Relaxed point defects in Ta2NbC2 (C2/c)

Each is one defect in a periodic cell, named by the atoms that it adds and removes. Nearby atoms may have rearranged, and its site needn't be the most stable one. Unless it was free, the lattice is the bulk crystal's, which may come from another functional.

One C vacancy (C23Nb12Ta24), relaxed in r2SCAN:
59
Lattice="0 9.3181 0 -8.1777 -4.659 -0.0035 -3.8439 0 10.2001" pbc="T T T"
C -6.831 -3.876 -0.002
C -6.8 -0.766 -0.003
C -1.344 -0.765 0.002
C -1.383 5.432 0.001
Ta -8.658 -3.952 1.3
Ta -5.933 -2.332 1.27
Nb -3.191 -0.714 1.294
Ta -5.929 0.698 1.273
Ta -8.653 2.328 1.269
Ta -3.207 2.316 1.275
Nb -0.482 3.946 1.267
Nb -5.936 3.96 1.269
Ta -3.209 5.353 1.279
C -7.754 0.77 2.545
C -5.067 -0.76 2.556
C -2.306 0.776 2.553
C -7.788 3.895 2.553
C -2.339 3.879 2.55
C -5.049 5.439 2.56
Ta -6.901 -0.698 3.829
Nb -4.145 0.721 3.831
Ta -6.884 2.355 3.808
Ta -1.464 2.358 3.794
Ta -9.618 3.898 3.825
Ta -4.172 3.97 3.825
Nb -6.888 5.404 3.815
Nb -1.442 5.381 3.823
Ta -4.165 7.011 3.835
C -8.722 -0.78 5.097
C -3.267 -0.762 5.108
C -6.024 0.775 5.088
C -6.002 3.899 5.089
C -3.303 5.431 5.11
Ta -7.828 -2.316 6.406
Nb -10.572 -0.719 6.365
Nb -5.124 -0.702 6.372
Ta -7.857 0.706 6.373
Ta -2.407 0.722 6.377
Ta -5.135 2.333 6.363
Nb -7.863 3.889 6.365
Ta -5.15 5.362 6.366
Ta -2.414 6.992 6.388
C -6.986 -0.778 7.645
C -9.69 0.769 7.646
C -4.215 0.78 7.633
C -9.718 3.895 7.643
C -4.261 3.899 7.642
C -6.96 5.437 7.644
Ta -8.813 -0.696 8.931
Nb -6.087 0.71 8.918
Ta -3.364 2.348 8.929
Ta -8.822 2.351 8.922
Ta -11.537 3.977 8.925
Ta -6.106 3.963 8.906
Nb -8.819 5.386 8.894
Nb -3.366 5.371 8.924
Ta -6.088 6.997 8.924
C -7.943 0.775 10.196
C -7.924 3.895 10.195
